Relaxed surfaces of MnLi14N5 (Cmcm)

Miller indices refer to the conventional cell with roughly a = 6.3 Å, b = 18.2 Å, c = 7.7 Å. A slab's termination, or an adsorbate's site, needn't be the most stable one. Unless it was free, the lattice is the bulk crystal's, which may come from another functional.

A (132) slab (224 Li, 16 Mn and 80 N atoms, net moment 1.2 μB), relaxed in r2SCAN with the first 126 atoms held:
320
Lattice="13.1205 0 0 5.0411 23.3129 0 0 0 26.6272" pbc="T T F"
Li 9.647 0.574 11.088
Mn 14.148 6.433 11.115
Li 13.615 9.23 11.087
Li 5.607 12.231 11.088
Mn 10.109 18.09 11.115
Li 9.576 20.887 11.087
Li 1.491 3.627 11.21
Li 6.032 9.456 11.21
Li 10.572 15.284 11.21
Li 15.112 21.112 11.21
N 7.063 3.868 11.413
N 11.603 9.687 11.423
N 16.143 15.524 11.413
N 7.563 21.343 11.423
Li 12.593 4.087 11.59
Li 4.013 9.889 11.619
Li 8.553 15.743 11.59
Li 13.094 21.546 11.619
Li 13.161 1.244 11.678
Li 4.5 7.136 11.734
Li 9.122 12.9 11.678
Li 13.58 18.792 11.734
Li 5.068 4.293 11.823
Li 9.608 10.146 11.794
Li 14.149 15.949 11.823
Li 5.569 21.803 11.794
N 10.598 4.512 11.999
N 15.139 10.349 11.989
N 6.559 16.168 11.999
N 11.099 22.005 11.989
Li 3.049 4.752 12.203
Li 7.59 10.58 12.203
Li 12.13 16.408 12.203
Li 16.67 22.237 12.203
Mn 3.513 1.946 12.298
Li 8.014 7.805 12.325
Li 13.126 10.806 12.326
Mn 12.593 13.603 12.298
Li 17.095 19.461 12.325
Li 9.087 22.462 12.326
Li 8.586 4.902 12.411
Li 4.546 16.559 12.411
N 14.12 5.197 12.559
N 5.54 10.99 12.6
N 10.081 16.854 12.559
N 14.621 22.646 12.6
Li 11.09 11.216 12.738
Li 7.05 22.872 12.738
Li 6.55 5.362 12.767
Li 11.633 8.393 12.844
Li 15.63 17.018 12.767
Li 7.593 20.049 12.844
Li 7.044 2.602 12.877
Li 12.091 5.654 12.923
Li 16.125 14.259 12.877
Li 8.051 17.31 12.923
Li 3.511 11.407 13.008
Li 12.592 23.064 13.008
N 0 0 13.152
N 4.54 5.828 13.152
N 9.081 11.656 13.152
N 13.621 17.485 13.152
Li 5.57 0.249 13.297
Li 14.651 11.906 13.297
Li 10.11 6.003 13.381
Li 2.037 9.054 13.427
Li 6.07 17.659 13.381
Li 11.118 20.71 13.427
Li 10.569 3.264 13.46
Li 2.531 6.294 13.538
Li 6.529 14.92 13.46
Li 11.612 17.951 13.538
Li 11.111 0.441 13.567
Li 7.072 12.097 13.567
N 3.541 0.667 13.704
N 8.081 6.459 13.745
N 12.621 12.323 13.704
N 4.041 18.116 13.745
Li 13.615 6.754 13.893
Li 9.576 18.41 13.893
Li 9.075 0.851 13.978
Li 1.067 3.852 13.979
Mn 5.568 9.71 14.006
Li 5.035 12.507 13.978
Li 10.148 15.508 13.979
Mn 14.649 21.367 14.006
Li 1.491 1.076 14.102
Li 6.032 6.904 14.102
Li 10.572 12.733 14.102
Li 15.112 18.561 14.102
N 7.063 1.308 14.315
N 11.603 7.145 14.305
N 3.023 12.964 14.315
N 7.563 18.801 14.305
Li 12.593 1.51 14.51
Li 4.013 7.364 14.481
Li 8.553 13.166 14.51
Li 13.094 19.02 14.481
Li 4.581 4.521 14.57
Li 9.04 10.413 14.626
Li 13.662 16.177 14.57
Li 5 22.069 14.626
Li 5.068 1.767 14.685
Li 9.608 7.57 14.714
Li 14.149 13.424 14.685
Li 5.569 19.226 14.714
N 10.598 1.969 14.881
N 2.018 7.789 14.891
N 6.559 13.626 14.881
N 11.099 19.445 14.891
Li 3.049 2.201 15.094
Li 7.59 8.029 15.094
Li 12.13 13.857 15.094
Li 16.67 19.685 15.094
Li 8.586 2.426 15.217
Mn 8.053 5.223 15.19
Li 12.554 11.082 15.216
Li 4.546 14.083 15.217
Mn 4.013 16.88 15.19
Li 8.515 22.738 15.216
Li 13.126 8.18 15.302
Li 9.087 19.836 15.302
N 1 2.61 15.491
N 5.54 8.474 15.451
N 10.081 14.267 15.491
N 14.621 20.131 15.451
Li 3.182 11 6.767
Li 17.117 22.306 7.023
Li 7.462 5.033 7.435
Li 7.133 7.961 7.372
Li 15.627 14.243 7.391
Li 12.586 13.977 7.455
Li 16.004 19.695 7.64
Li 6.857 23.267 7.585
Li 10.502 11.283 7.725
Li 10.818 5.582 7.788
Li 10.46 8.383 7.863
Li 14.962 16.665 7.885
Li 4.801 0.642 7.953
Li 6.584 11.739 7.955
Li 7.098 17.587 7.973
Mn 9.674 3.063 8.138
Li 13.76 11.827 8.097
Li 6.067 20.421 8.076
Mn 5.703 14.402 8.198
Li 4.798 17.322 8.229
N 15.725 21.679 8.219
Li 7.636 1.163 8.337
N 14.136 14.865 8.271
Li 9.909 18.198 8.415
N 5.381 22.299 8.395
N 7.026 6.477 8.548
N 2.493 10.974 8.477
N 8.525 11.473 8.455
Li 14.561 9.31 8.578
N 11.822 12.449 8.566
N 6.444 15.873 8.637
N 16.128 18.046 8.605
Li 9.961 20.928 8.563
Li 10.34 0.285 8.706
N 3.042 0.71 8.722
Li 12.903 6.753 8.703
Li 9.747 13.018 8.725
Li 13.216 3.672 8.831
Li 5.212 6.942 8.881
Li 4.07 9.688 8.912
Li 3.854 12.384 8.874
Li 8.488 15.431 8.884
Li 13.996 21.215 8.883
Li 4.056 2.496 9.036
Li 8.888 6.738 8.98
N 10.881 7.024 9.033
Mn 8.289 9.928 9.138
N 6.352 18.872 9.117
Li 13.195 0.845 9.208
N 6.042 1.273 9.32
Mn 17.106 21.695 9.308
Li 2.854 7.179 9.413
N 5.675 13.146 9.432
Li 12.852 15.861 9.368
Li 12.21 19.057 9.359
N 9.466 1.862 9.531
Li 13.193 13.619 9.54
Li 4.37 19.131 9.543
Li 7.726 12.91 9.577
Li 14.917 19.053 9.632
N 14.168 7.816 9.799
N 10.18 19.472 9.767
Li 7.255 22.475 9.762
Li 2.073 1.948 9.867
Li 6.977 5.069 9.928
Li 6.782 7.87 9.909
Li 8.064 19.495 9.859
Li 11.68 11.071 9.991
Li 11.132 13.688 10.029
Li 15.107 14.737 10.005
Li 16.189 16.821 10.031
Li 4.323 0.528 10.082
Li 7.557 2.388 10.097
Li 12.129 8.206 10.076
N 4.481 8.297 10.204
N 13.263 2.516 10.287
Li 11.324 2.568 10.273
N 9.074 14.215 10.262
Li 6.442 17.245 10.307
Li 10.066 8.456 10.429
Li 15.148 11.285 10.355
N 13.483 20.125 10.353
Li 10.875 5.674 10.466
Li 6.943 14.857 10.514
Li 6.107 20.204 10.514
Li 11.5 23.205 10.531
Li 5.577 2.647 10.629
Li 4.656 14.87 10.694
Li 2.534 8.761 10.796
N 8.095 9.161 10.809
Li 11.595 20.503 10.754
N 3.59 3.19 10.929
N 17.2 20.795 10.85
Li 9.228 3.513 10.953
N 12.517 14.892 10.99
Li 6.505 2.914 15.658
Li 11.062 8.683 15.74
Li 3.053 11.643 15.723
Li 15.644 14.423 15.721
Li 7.445 17.507 15.706
Li 7.048 20.262 15.657
Li 3.534 8.899 15.792
Li 12.634 20.623 15.791
Li 7.151 0.011 15.893
N 4.506 3.105 15.943
Li 12.211 3.208 15.887
Li 8.166 14.835 15.928
N 5.168 20.721 15.908
Li 11.645 6.043 15.987
N 9.094 9.049 15.977
N 13.683 14.875 16.008
Li 10.146 3.398 16.199
Li 14.678 9.32 16.281
Li 6.065 15.201 16.284
Li 10.631 0.705 16.425
Li 1.545 6.666 16.434
Li 6.446 12.42 16.373
Li 11.287 18.359 16.444
N 8.547 21.295 16.54
Li 2.687 3.834 16.632
N 8.06 3.923 16.608
Li 7.317 9.776 16.551
N 3.948 15.652 16.62
Li 10.649 21.026 16.567
N 12.656 9.875 16.727
Li 12.069 15.855 16.744
Li 16.746 21.596 16.652
Li 14.355 21.651 16.678
Li 5.083 9.976 16.807
Li 5.787 7.259 16.913
Li 14.964 16.112 16.865
Li 14.696 19.016 16.863
Mn 0.96 1.569 16.987
Li 5.317 4.377 17.043
Li 6.266 21.957 16.951
N 3.088 10.296 17.131
Li 10.118 10.27 17.076
Mn 10.249 13.47 17.183
N 7.488 16.281 17.173
Li 9.509 16.468 17.158
N 11.443 4.399 17.294
Li 13.41 4.838 17.332
N 12.377 21.871 17.322
Li 4.304 1.845 17.358
N 12.996 7.006 17.449
Li 9.074 7.838 17.411
Li 5.149 19.603 17.444
Li 3.616 6.181 17.483
Li 13.499 13.868 17.539
Li 9.585 4.783 17.623
Li 14.527 10.927 17.808
Li 5.46 16.777 17.775
N 15.631 22.617 17.822
Li 7.701 2.636 17.924
Li 7.166 5.35 17.881
N 6.347 11.171 17.905
Li 16.522 17.838 17.917
Mn 12.696 8.601 17.953
Li 11.925 11.34 18.035
N 11.234 17.229 17.982
N 2.152 5.021 18.09
Li 4.252 11.48 18.102
Li 8.258 11.493 18.119
N 10.11 11.883 18.11
N 5.354 5.883 18.198
Li 3.952 14.691 18.209
Mn 8.43 21.034 18.192
Li 7.226 17.937 18.306
Li 13.81 22.921 18.321
Li 11.596 5.985 18.385
Li 13.143 20.289 18.445
Li 11.968 2.961 18.46
Li 11.055 22.522 18.481
Li 12.027 0.251 18.648
Li 3.043 9.08 18.571
N 0.389 1.691 18.696
Li 7.767 15.224 18.659
Li 13.114 17.78 18.701
N 14.765 18.935 18.699
Li 15.611 20.784 18.731
N 5.085 18.36 18.842
Li 10.004 18.576 18.771
Li 14.368 6.47 18.876
N 8.236 19.591 18.938
Li 1.481 3.397 18.963
Li 3.874 4.886 19.086
Li 6.223 12.646 19.07
Li 6.309 9.851 19.222
Li 10.996 15.83 19.171
Li 1.783 0.467 19.27
Li 5.706 6.972 19.606
Li 6.329 19.496 19.736
Li 10.116 12.732 19.759
Li 16.468 18.631 19.833

A (133) slab (168 Li, 12 Mn and 60 N atoms, net moment 1.5 μB), relaxed in r2SCAN with the first 86 atoms held:
240
Lattice="13.1205 0 0 0.5007 15.2109 0 0 0 27.483" pbc="T T F"
Li 6.55 1.281 11.382
Li 12.091 1.597 11.48
N 3.023 9.039 11.457
Li 8.553 9.275 11.61
Mn 4.013 13.049 11.571
N 4.54 1.812 11.672
Li 1.028 9.56 11.734
Mn 5.568 5.786 11.773
Li 10.11 2.027 11.864
N 6.559 9.796 11.887
Li 2.531 2.343 11.962
Li 7.544 13.804 12.015
N 8.081 2.544 12.134
Li 12.13 10.064 12.052
Li 4.546 10.309 12.131
Li 0.495 2.862 12.224
Li 9.04 6.593 12.247
Li 6.032 3.049 12.4
N 10.081 10.541 12.364
Li 2.51 10.79 12.457
Li 11.069 14.564 12.462
N 11.603 3.324 12.553
Li 4.013 3.572 12.685
Li 12.554 7.362 12.7
Li 8.051 11.029 12.686
N 0.501 11.301 12.78
Li 1.067 0.029 12.86
Li 9.608 3.819 12.875
Li 6.07 11.573 12.874
N 2.018 4.067 13.006
Li 3.053 8.038 13.098
Li 11.612 11.812 13.103
Li 7.59 4.342 13.16
N 4.041 12.061 13.195
Li 4.581 0.798 13.312
Li 13.126 4.529 13.336
N 5.54 4.847 13.426
Li 9.576 12.293 13.429
Li 6.577 8.798 13.545
Li 1.992 12.538 13.508
Li 11.09 5.048 13.598
Li 3.511 5.364 13.696
N 7.563 12.806 13.673
Mn 8.053 1.605 13.787
Li 13.094 13.042 13.826
N 9.081 5.579 13.888
Li 5.569 13.327 13.949
Mn 10.109 9.553 13.988
Li 1.53 5.794 14.08
N 11.099 13.563 14.103
Li 11.584 2.36 14.231
Li 7.072 6.11 14.178
N 12.621 6.311 14.35
Li 3.55 13.831 14.268
Li 9.087 14.076 14.346
Li 5.035 6.629 14.44
Li 0.46 10.36 14.463
Li 10.572 6.816 14.615
N 1.501 14.308 14.58
Li 1.989 3.12 14.678
Li 7.05 14.557 14.672
N 3.023 7.091 14.769
Li 8.553 7.339 14.901
Li 3.974 11.129 14.916
Li 12.592 14.796 14.901
N 5.041 15.068 14.996
Li 10.11 0.129 15.09
Li 5.607 3.796 15.076
Li 1.028 7.586 15.091
N 6.559 7.834 15.222
Li 2.531 0.368 15.319
Li 7.593 11.805 15.313
N 8.081 0.617 15.411
Li 12.13 8.109 15.376
Li 9.122 4.565 15.528
Li 0.495 0.849 15.645
Li 4.546 8.296 15.552
N 10.081 8.614 15.641
Li 6.032 1.094 15.723
Li 2.51 8.815 15.814
Li 11.118 12.565 15.76
N 11.603 1.362 15.889
Li 8.051 9.131 15.912
Li 4.013 1.598 16.042
Mn 12.593 5.372 16.003
N 0.501 9.346 16.104
Li 2.871 12.379 6.589
Li 0.772 1.378 6.759
Mn 8.412 7.275 6.904
Li 10.916 1.724 7.029
Li 5.743 5.067 6.967
Li 10.742 8.806 7.213
N 8.734 8.951 7.29
Li 8.476 4.321 7.427
Li 1.614 9.91 7.358
Mn 9.992 13.921 7.384
Li 7.243 10.202 7.505
Li 8.56 1.552 7.59
Li 5.764 2.46 7.602
Li 11.469 6.065 7.642
Li 3.236 2.96 7.699
N 7.373 6.045 7.68
Li 4.718 10.673 7.658
Li 9.748 10.852 7.918
N 2.872 11.104 7.955
N 12.563 1.58 8.064
Li 13.071 14.696 8.125
N 4.778 3.882 8.213
Li 1.525 7.111 8.188
N 9.551 2.916 8.364
Li 11.69 3.375 8.413
Li 3.896 15.022 8.363
Li 6.111 7.424 8.478
N 6.214 11.521 8.534
Li 7.902 12.424 8.611
Li 7.301 15.161 8.591
Li 11.923 11.964 8.706
Li 1.453 12.128 8.722
N 9.918 12.662 8.75
N 11.153 9.92 8.942
Li 4.208 12.319 8.922
Li 3.527 5.172 8.968
Li 10.052 4.579 9.135
Li 0.679 4.741 9.055
Li 9.348 8.693 9.126
Li 6.006 5.104 9.182
Li 10.628 1.361 9.28
N 11.855 5.222 9.279
Mn 0.739 1.722 9.404
Mn 12.599 9.139 9.401
N 13.295 13.299 9.513
Li 7.97 6.463 9.617
N 1.971 6.114 9.685
Li 2.999 10.052 9.714
Li 6.059 13.251 9.749
Li 11.383 13.868 9.824
Li 4.615 2.876 10.004
N 4.057 14.043 9.976
Li 9.156 14.022 9.953
Li 2.008 14.109 9.986
Li 8.371 2.894 10.099
Li 13.093 6.51 10.054
Li 10.742 6.723 10.084
N 5.652 6.826 10.223
Li 6.427 10.619 10.174
Li 3.659 7.116 10.259
Li 10.19 11.25 10.418
N 7.451 14.767 10.387
Li 13.037 14.909 10.642
Li 5.029 0.05 10.661
N 9.105 7.62 10.677
Li 1.683 7.783 10.716
N 10.591 0.324 10.899
Li 2.947 0.549 10.906
Li 11.759 4.276 10.939
Li 7.099 7.969 10.997
N 12.717 8.327 10.984
Li 8.624 0.607 11.15
Li 0.424 12.257 11.114
N 0.971 1.125 11.2
Li 5.029 8.51 11.21
Li 2.144 5.064 11.328
Li 10.617 8.717 11.275
Li 9.645 1.935 16.166
Mn 1.465 13.31 16.18
N 2.004 2.106 16.334
Li 3.023 5.958 16.285
Li 6.078 9.541 16.297
Li 11.571 9.909 16.303
Li 7.56 2.536 16.591
Li 13.092 2.65 16.571
N 4.028 10.006 16.572
Li 5.115 14.08 16.644
Li 9.46 10.597 16.721
Li 1.981 10.662 16.737
N 5.481 2.766 16.815
N 7.491 10.781 16.916
Li 6.526 6.984 16.952
Li 8.278 14.86 17.032
Li 3.489 3.315 17.138
Li 11.057 3.294 17.05
N 9.145 3.654 17.213
Li 13.04 11.166 17.166
Li 5.621 11.43 17.183
Li 1.523 3.941 17.277
Li 10.104 7.829 17.378
N 11.132 11.484 17.459
Li 11.913 0.519 17.623
N 12.685 4.409 17.63
Li 5.158 4.684 17.621
Li 7.608 4.698 17.719
Li 3.468 12.354 17.744
Li 0.412 8.493 17.812
N 1.433 12.298 17.767
N 3.052 5.086 17.968
Li 7.343 12.448 18.027
Li 1.977 1.176 18.073
Li 9.669 12.568 18.05
Li 10.089 5.282 18.184
Mn 3.959 9.618 18.347
N 5.25 12.981 18.252
Li 10.264 15.095 18.261
Li 12.2 6.351 18.382
Li 2.444 7.047 18.361
Li 12.317 13.064 18.374
Mn 5.642 2.264 18.56
N 6.402 5.912 18.552
Li 7.614 9.858 18.621
Li 1.105 5.496 18.739
Li 4.505 6.356 18.726
Li 1.709 13.922 18.737
N 8.641 14.081 18.747
Li 10.985 10.206 18.839
Li 8.989 2.9 18.897
N 10.461 7.02 19.035
Li 6.583 14.192 18.984
Li 4.309 14.558 19.017
Li 8.056 6.918 19.16
N 0.687 7.302 19.24
N 3.917 8.144 19.165
N 5.347 0.783 19.327
Li 12.224 3.735 19.319
Li 1.679 11.257 19.296
N 11.913 14.88 19.309
Li 3.421 4.16 19.529
Li 5.981 7.873 19.621
N 2.055 0.089 19.746
Li 7.435 0.5 19.654
Li 5.026 11.867 19.715
Li 0.085 0.261 20.006
Li 6.441 4.704 19.988
Li 10.232 13.931 20.023
Li 12.103 7.48 20.09
N 7.669 8.675 20.053
Li 3.575 1.253 20.201
Li 9.453 8.148 20.194
Li 2.091 8.185 20.169
Li 10.866 1.125 20.316
Li 2.704 14.225 21.205
Li 7.274 9.529 21.544

A (133) slab (168 Li, 12 Mn and 60 N atoms, net moment 0.5 μB), relaxed in r2SCAN with the first 86 atoms held:
240
Lattice="13.1205 0 0 0.5007 15.2109 0 0 0 27.483" pbc="T T F"
Li 6.55 1.281 11.382
Li 12.091 1.597 11.48
N 3.023 9.039 11.457
Li 8.553 9.275 11.61
Mn 4.013 13.049 11.571
N 4.54 1.812 11.672
Li 1.028 9.56 11.734
Mn 5.568 5.786 11.773
Li 10.11 2.027 11.864
N 6.559 9.796 11.887
Li 2.531 2.343 11.962
Li 7.544 13.804 12.015
N 8.081 2.544 12.134
Li 12.13 10.064 12.052
Li 4.546 10.309 12.131
Li 0.495 2.862 12.224
Li 9.04 6.593 12.247
Li 6.032 3.049 12.4
N 10.081 10.541 12.364
Li 2.51 10.79 12.457
Li 11.069 14.564 12.462
N 11.603 3.324 12.553
Li 4.013 3.572 12.685
Li 12.554 7.362 12.7
Li 8.051 11.029 12.686
N 0.501 11.301 12.78
Li 1.067 0.029 12.86
Li 9.608 3.819 12.875
Li 6.07 11.573 12.874
N 2.018 4.067 13.006
Li 3.053 8.038 13.098
Li 11.612 11.812 13.103
Li 7.59 4.342 13.16
N 4.041 12.061 13.195
Li 4.581 0.798 13.312
Li 13.126 4.529 13.336
N 5.54 4.847 13.426
Li 9.576 12.293 13.429
Li 6.577 8.798 13.545
Li 1.992 12.538 13.508
Li 11.09 5.048 13.598
Li 3.511 5.364 13.696
N 7.563 12.806 13.673
Mn 8.053 1.605 13.787
Li 13.094 13.042 13.826
N 9.081 5.579 13.888
Li 5.569 13.327 13.949
Mn 10.109 9.553 13.988
Li 1.53 5.794 14.08
N 11.099 13.563 14.103
Li 11.584 2.36 14.231
Li 7.072 6.11 14.178
N 12.621 6.311 14.35
Li 3.55 13.831 14.268
Li 9.087 14.076 14.346
Li 5.035 6.629 14.44
Li 0.46 10.36 14.463
Li 10.572 6.816 14.615
N 1.501 14.308 14.58
Li 1.989 3.12 14.678
Li 7.05 14.557 14.672
N 3.023 7.091 14.769
Li 8.553 7.339 14.901
Li 3.974 11.129 14.916
Li 12.592 14.796 14.901
N 5.041 15.068 14.996
Li 10.11 0.129 15.09
Li 5.607 3.796 15.076
Li 1.028 7.586 15.091
N 6.559 7.834 15.222
Li 2.531 0.368 15.319
Li 7.593 11.805 15.313
N 8.081 0.617 15.411
Li 12.13 8.109 15.376
Li 9.122 4.565 15.528
Li 0.495 0.849 15.645
Li 4.546 8.296 15.552
N 10.081 8.614 15.641
Li 6.032 1.094 15.723
Li 2.51 8.815 15.814
Li 11.118 12.565 15.76
N 11.603 1.362 15.889
Li 8.051 9.131 15.912
Li 4.013 1.598 16.042
Mn 12.593 5.372 16.003
N 0.501 9.346 16.104
Li 2.878 12.411 6.612
Li 0.796 1.382 6.774
Mn 8.4 7.243 6.9
Li 10.93 1.721 7.022
Li 5.72 5.056 6.961
Li 10.739 8.788 7.211
N 8.729 8.914 7.29
Li 1.603 9.902 7.334
Li 8.459 4.303 7.428
Mn 10.092 13.944 7.369
Li 8.554 1.558 7.5
Li 7.198 10.097 7.523
Li 5.711 2.457 7.56
Li 11.448 6.047 7.637
Li 4.679 10.653 7.623
Li 3.198 2.961 7.721
N 7.358 6.027 7.685
Li 9.703 10.805 7.92
N 2.844 11.104 7.949
N 12.567 1.579 8.061
Li 13.072 14.707 8.132
N 4.754 3.884 8.211
Li 1.512 7.103 8.188
Li 7.811 12.443 8.24
N 9.551 2.895 8.338
Li 11.704 3.37 8.403
Li 3.957 15.023 8.355
Li 6.095 7.406 8.475
N 6.186 11.474 8.486
Li 6.834 0.072 8.655
Li 11.876 11.958 8.692
Li 1.402 12.094 8.71
N 9.861 12.628 8.67
N 11.129 9.904 8.944
Li 4.207 12.299 8.919
Li 3.506 5.168 8.966
Li 10.051 4.547 9.129
Li 0.673 4.73 9.065
Li 9.348 8.664 9.122
Li 5.991 5.097 9.175
Li 10.635 1.368 9.275
N 11.845 5.217 9.277
Mn 0.725 1.721 9.416
Mn 12.588 9.142 9.401
N 13.257 13.286 9.497
Li 7.959 6.453 9.62
N 1.961 6.116 9.69
Li 2.987 10.046 9.705
Li 6.09 13.246 9.716
Li 11.331 13.883 9.849
Li 8.969 13.8 9.894
Li 2.01 14.093 9.935
Li 4.612 2.86 9.992
N 4.058 14.03 9.972
Li 8.368 2.859 10.076
Li 13.081 6.511 10.051
Li 10.725 6.701 10.084
N 5.649 6.826 10.223
Li 6.451 10.632 10.159
Li 3.651 7.115 10.259
Li 10.168 11.214 10.398
N 7.433 14.764 10.41
Li 13.04 14.903 10.639
Li 5.023 0.036 10.679
N 9.098 7.614 10.679
Li 1.675 7.781 10.72
N 10.628 0.343 10.911
Li 2.934 0.549 10.888
Li 11.761 4.268 10.938
Li 7.097 7.972 10.993
N 12.716 8.332 10.985
Li 8.655 0.53 11.063
Li 13.522 12.254 11.107
N 0.976 1.125 11.206
Li 5.028 8.521 11.192
Li 2.128 5.059 11.328
Li 10.619 8.71 11.266
Li 9.648 1.932 16.178
Mn 1.471 13.307 16.178
N 2.006 2.101 16.334
Li 3.008 5.96 16.288
Li 6.078 9.541 16.299
Li 11.573 9.907 16.305
Li 7.56 2.537 16.595
Li 13.088 2.662 16.557
N 4.029 10.006 16.573
Li 5.114 14.077 16.643
Li 9.461 10.594 16.727
Li 1.981 10.659 16.741
N 5.481 2.765 16.813
N 7.491 10.781 16.914
Li 11.056 3.308 17.043
Li 6.525 6.986 16.954
Li 8.28 14.862 17.034
Li 3.485 3.314 17.14
N 9.138 3.648 17.211
Li 13.041 11.167 17.163
Li 5.619 11.426 17.185
Li 1.517 3.947 17.272
Li 10.106 7.826 17.376
N 11.133 11.483 17.46
Li 11.916 0.532 17.629
N 12.675 4.416 17.634
Li 5.156 4.685 17.622
Li 7.612 4.704 17.718
Li 3.469 12.35 17.746
Li 0.419 8.491 17.811
N 1.432 12.3 17.766
N 3.052 5.085 17.971
Li 7.342 12.449 18.023
Li 1.974 1.18 18.076
Li 9.67 12.564 18.055
Li 10.097 5.285 18.185
Mn 3.956 9.613 18.347
N 5.252 12.982 18.25
Li 10.271 15.088 18.261
Li 12.192 6.368 18.37
Li 2.443 7.041 18.378
Li 12.32 13.064 18.374
Mn 5.642 2.264 18.558
N 6.404 5.913 18.553
Li 7.61 9.859 18.626
Li 1.087 5.499 18.734
Li 4.506 6.356 18.726
Li 1.708 13.923 18.737
N 8.644 14.083 18.748
Li 11 10.197 18.838
Li 8.988 2.898 18.896
N 10.452 7.03 19.041
Li 6.585 14.192 18.986
Li 4.309 14.558 19.014
Li 8.062 6.926 19.163
N 0.684 7.308 19.246
N 3.916 8.142 19.171
N 5.351 0.786 19.329
Li 12.218 3.739 19.32
Li 1.678 11.254 19.295
N 11.918 14.881 19.311
Li 3.409 4.161 19.533
Li 5.978 7.874 19.624
N 2.058 0.088 19.747
Li 7.438 0.499 19.658
Li 5.027 11.867 19.715
Li 0.09 0.259 20.013
Li 6.449 4.711 19.99
Li 10.237 13.93 20.027
Li 12.097 7.475 20.095
N 7.66 8.68 20.06
Li 3.577 1.247 20.204
Li 2.086 8.193 20.173
Li 9.448 8.162 20.201
Li 10.868 1.124 20.318
Li 2.715 14.212 21.199
Li 7.258 9.527 21.554
